Relaxed structures: P63/mcm Sc5Si3(0001) on Im-3m W(111)

1 cell of Sc5Si3(0001) on 3 of W(111), with [2-1-10] along [1-21]; the film is strained by −1.8% and −1.8% in the plane and +0.9% along its normal. The learned potential PET-MAD placed the film on the substrate, for up to three pairs of terminations. DFT then relaxed up to 6 Å on each side of the interface, with the rest of the substrate held and the rest of the film rigid, and the same atoms of each slab alone.

The interface (20 Sc, 12 Si and 39 W atoms), relaxed in r2SCAN+rVV10:
71
Lattice="0 7.7376 0 -6.7009 -3.8688 0 0 0 35.84" pbc="T T F"
W -4.463 -0.004 6.746
W -6.696 3.865 6.746
W -2.229 3.865 6.746
W -6.694 1.286 7.476
W -2.227 1.286 7.476
W -4.461 5.154 7.476
W -6.697 -1.295 8.263
W -4.463 2.573 8.263
W -2.229 6.442 8.263
W -4.463 -0.002 9.233
W -6.697 3.867 9.233
W -2.23 3.867 9.233
W -6.698 1.288 10.149
W -2.231 1.288 10.149
W -4.464 5.157 10.149
W -6.699 -1.29 11.059
W -4.465 2.579 11.059
W -2.232 6.447 11.059
W -4.467 0 11.982
W 0 0 11.982
W -2.234 3.869 11.982
W -4.465 -2.578 12.91
W -2.236 1.292 12.91
W 0 5.156 12.91
W -2.243 -1.294 13.791
W -4.459 2.575 13.791
W 0 2.59 13.791
W -6.7 -3.869 14.65
W -4.467 0 14.756
W -2.233 3.869 14.756
W -4.444 -2.566 15.642
W -2.257 1.304 15.642
W 0.001 5.132 15.642
W -2.244 -1.295 16.534
W -4.456 2.573 16.535
W 0 2.592 16.533
W -0.001 0.001 17.127
W -4.468 0.002 17.53
W -2.235 3.87 17.53
Sc -4.918 -2.836 18.858
Sc -1.788 1.034 18.86
Sc -0.001 5.681 18.86
Si -2.638 -1.519 19.01
Si -4.066 2.349 19.014
Si -0.002 3.048 19.01
Sc -4.469 0.003 20.399
Sc -2.234 3.872 20.399
Si -4.054 -2.337 21.836
Si -2.65 1.532 21.835
Si -0.001 4.684 21.836
Sc -1.635 -0.94 21.851
Sc -0.001 1.89 21.851
Sc -5.068 2.929 21.851
Sc -4.468 0.004 23.309
Sc -2.234 3.87 23.309
Sc -5.078 -2.928 24.736
Sc -1.621 0.938 24.734
Sc 0 5.868 24.737
Si -2.641 -1.522 24.792
Si -4.06 2.346 24.793
Si -0.001 3.053 24.797
Sc -4.465 0.001 26.261
Sc -2.238 3.871 26.261
Sc -1.631 -0.938 27.537
Sc -0.002 1.888 27.532
Sc -5.072 2.933 27.532
Si -4.006 -2.307 27.815
Si -2.694 1.561 27.812
Si 0 4.629 27.805
Sc -4.469 0.014 29.185
Sc -2.235 3.873 29.185

The strained slab of P63/mcm Sc5Si3(0001) alone (20 Sc and 12 Si atoms), relaxed in r2SCAN+rVV10:
32
Lattice="0 7.7376 0 -6.7009 -3.8688 0 0 0 24" pbc="T T F"
Sc -4.975 -2.867 6.922
Si -2.574 -1.481 6.916
Sc -1.725 1.001 6.924
Si -4.127 2.388 6.914
Si 0 2.978 6.913
Sc 0 5.75 6.923
Sc -4.468 0.006 8.136
Sc -2.233 3.873 8.136
Si -4.038 -2.325 9.718
Sc -1.622 -0.931 9.706
Si -2.663 1.543 9.72
Sc 0 1.878 9.705
Sc -5.079 2.938 9.707
Si 0 4.668 9.718
Sc -4.469 0.005 11.181
Sc -2.233 3.875 11.181
Sc -5.078 -2.926 12.606
Sc -1.62 0.94 12.603
Sc 0 5.871 12.606
Si -2.641 -1.52 12.661
Si -4.06 2.349 12.662
Si 0 3.056 12.666
Sc -4.464 0.003 14.13
Sc -2.237 3.874 14.131
Sc -1.63 -0.935 15.406
Sc -0.002 1.89 15.401
Sc -5.071 2.935 15.401
Si -4.005 -2.305 15.684
Si -2.694 1.563 15.681
Si 0 4.631 15.674
Sc -4.468 0.016 17.054
Sc -2.234 3.876 17.054

The interface (20 Sc, 12 Si and 39 W atoms), relaxed in r2SCAN+rVV10:
71
Lattice="0 7.7376 0 -6.7009 -3.8688 0 0 0 35.84" pbc="T T F"
W -4.463 -0.004 7.055
W -6.696 3.865 7.055
W -2.229 3.865 7.055
W -6.694 1.286 7.785
W -2.227 1.286 7.785
W -4.461 5.154 7.785
W -6.697 -1.295 8.573
W -4.463 2.573 8.573
W -2.229 6.442 8.573
W -4.463 -0.002 9.543
W -6.697 3.867 9.543
W -2.23 3.867 9.543
W -6.698 1.288 10.459
W -2.231 1.288 10.459
W -4.464 5.157 10.459
W -6.699 -1.29 11.369
W -4.465 2.579 11.369
W -2.232 6.447 11.369
W -4.467 0 12.291
W 0 0 12.291
W -2.234 3.869 12.291
W -4.468 -2.579 13.215
W -2.234 1.291 13.214
W -0.001 5.158 13.214
W -2.236 -1.289 14.105
W -4.469 2.581 14.105
W -0.001 2.58 14.107
W -6.696 -3.865 15.024
W -4.468 -0.006 15.024
W -2.24 3.873 15.025
W -4.469 -2.578 15.935
W -2.235 1.289 15.911
W -0.001 5.16 15.911
W -2.229 -1.285 16.866
W -4.469 2.573 16.866
W -0.006 2.583 16.866
W -6.592 -3.802 17.71
W -4.471 -0.127 17.71
W -2.351 3.936 17.706
Sc -2.238 1.29 18.768
Sc -0.003 5.162 18.768
Sc -6.158 -1.603 20.102
Sc -2.786 -1.601 20.106
Sc -4.474 3.212 20.107
Si -0.406 -0.228 20.297
Si -4.473 0.465 20.297
Si -1.839 3.641 20.296
Sc -2.24 1.291 21.739
Sc -0.006 5.163 21.739
Sc -6.087 -3.508 23.111
Sc -4.473 -0.713 23.11
Sc -2.861 4.231 23.11
Si -1.814 -1.04 23.183
Si -4.474 2.091 23.18
Si -0.432 2.828 23.18
Sc -2.243 1.294 24.646
Sc -0.006 5.16 24.646
Sc -6.107 -1.631 26.074
Sc -2.836 -1.628 26.077
Si -0.414 -0.232 26.098
Si -4.474 0.478 26.107
Sc -4.472 3.277 26.073
Si -1.83 3.637 26.103
Sc -2.237 1.291 27.641
Sc -0.01 5.162 27.642
Si -1.923 -1.104 28.839
Si -4.471 2.216 28.823
Si -0.322 2.765 28.831
Sc -6.211 -3.58 28.884
Sc -4.474 -0.566 28.888
Sc -2.734 4.157 28.889

The strained slab of P63/mcm Sc5Si3(0001) alone (20 Sc and 12 Si atoms), relaxed in r2SCAN+rVV10:
32
Lattice="0 7.7376 0 -6.7009 -3.8688 0 0 0 24" pbc="T T F"
Sc -2.25 1.296 6.916
Sc -0.018 5.164 6.916
Si -0.443 -0.239 8.238
Si -4.485 0.498 8.237
Si -1.827 3.63 8.237
Sc -6.166 -1.602 8.597
Sc -2.805 -1.602 8.599
Sc -4.485 3.225 8.599
Sc -2.251 1.297 9.829
Sc -0.019 5.164 9.829
Si -1.835 -1.042 11.317
Si -4.486 2.105 11.316
Si -0.434 2.826 11.316
Sc -6.11 -3.51 11.379
Sc -4.485 -0.698 11.378
Sc -2.861 4.228 11.38
Sc -2.254 1.296 12.81
Sc -0.018 5.163 12.81
Sc -6.118 -1.629 14.238
Sc -2.848 -1.626 14.241
Sc -4.484 3.279 14.238
Si -0.426 -0.229 14.262
Si -4.485 0.481 14.271
Si -1.842 3.64 14.267
Sc -2.248 1.294 15.805
Sc -0.021 5.165 15.806
Sc -6.223 -3.577 17.048
Si -1.934 -1.101 17.003
Si -4.483 2.219 16.987
Si -0.334 2.767 16.995
Sc -4.485 -0.563 17.052
Sc -2.745 4.16 17.053

The interface (20 Sc, 12 Si and 39 W atoms), relaxed in r2SCAN+rVV10:
71
Lattice="0 7.7376 0 -6.7009 -3.8688 0 0 0 38.4" pbc="T T F"
W -4.463 -0.004 7.686
W -6.696 3.865 7.686
W -2.229 3.865 7.686
W -6.694 1.286 8.417
W -2.227 1.286 8.417
W -4.461 5.154 8.417
W -6.697 -1.295 9.204
W -4.463 2.573 9.204
W -2.229 6.442 9.204
W -4.463 -0.002 10.174
W -6.697 3.867 10.174
W -2.23 3.867 10.174
W -6.698 1.288 11.09
W -2.231 1.288 11.09
W -4.464 5.157 11.09
W -6.699 -1.29 12
W -4.465 2.579 12
W -2.232 6.447 12
W -4.467 0 12.923
W 0 0 12.923
W -2.234 3.869 12.923
W -4.466 -2.578 13.843
W -2.234 1.29 13.834
W 0 5.158 13.854
W -6.699 -1.281 14.736
W -4.476 2.578 14.735
W -2.228 6.442 14.737
W -4.47 -0.009 15.645
W -6.691 3.871 15.646
W -2.24 3.876 15.646
W -4.468 -2.579 16.546
W -2.234 1.29 16.51
W 0 5.159 16.629
W -4.478 2.551 17.456
W -0.017 2.602 17.457
W -2.203 6.452 17.458
W -4.48 -0.134 18.306
W -6.582 3.927 18.307
W -2.349 3.949 18.306
Sc -2.236 1.293 19.301
Sc -6.666 -0.707 20.49
Sc -4.991 2.33 20.493
Sc -1.76 6.131 20.497
Si -4.085 -0.135 20.836
Si -0.078 0.41 20.837
Si -2.554 3.608 20.837
Sc -4.473 -2.574 22.023
Sc -2.238 1.295 22.215
Sc -5.091 0.366 23.535
Sc -1.617 4.229 23.535
Sc -0.008 7.027 23.535
Si -6.681 -1.782 23.574
Si -2.683 -1.057 23.574
Si -4.053 2.855 23.573
Sc -4.474 -2.574 25.044
Sc -2.24 1.293 25.045
Si -4.059 -0.208 26.497
Si -0.027 0.472 26.498
Sc -5.079 2.241 26.46
Sc 0 3.285 26.46
Si -2.631 3.623 26.494
Sc -1.634 6.1 26.459
Sc -4.47 -2.575 27.89
Sc -2.243 1.295 28.07
Sc -5.032 0.367 29.225
Sc -1.648 4.178 29.224
Sc -0.04 7.081 29.219
Si -6.624 -1.755 29.414
Si -2.686 -1.12 29.426
Si -4.104 2.89 29.425
Sc -4.475 -2.568 30.786

The strained slab of P63/mcm Sc5Si3(0001) alone (20 Sc and 12 Si atoms), relaxed in r2SCAN+rVV10:
32
Lattice="0 7.7376 0 -6.7009 -3.8688 0 0 0 25.6" pbc="T T F"
Sc -2.244 1.298 7.031
Si -4.04 -0.168 8.37
Si -0.072 0.472 8.36
Si -2.611 3.589 8.365
Sc -6.681 -0.642 8.612
Sc -5.042 2.291 8.612
Sc -1.702 6.113 8.611
Sc -4.478 -2.572 9.763
Sc -2.238 1.298 9.922
Si -6.688 -1.76 11.329
Si -2.666 -1.059 11.325
Si -4.069 2.843 11.327
Sc -5.075 0.361 11.367
Sc -1.635 4.221 11.367
Sc -0.012 7.048 11.368
Sc -4.476 -2.571 12.808
Sc -2.241 1.296 12.808
Sc -5.081 2.243 14.223
Sc -0.002 3.288 14.224
Sc -1.636 6.103 14.222
Si -4.061 -0.206 14.261
Si -0.028 0.474 14.261
Si -2.632 3.626 14.258
Sc -4.471 -2.572 15.653
Sc -2.245 1.297 15.834
Sc -5.034 0.369 16.988
Sc -1.65 4.18 16.987
Sc -0.042 7.084 16.982
Si -6.626 -1.753 17.177
Si -2.688 -1.117 17.189
Si -4.106 2.893 17.188
Sc -4.477 -2.566 18.549
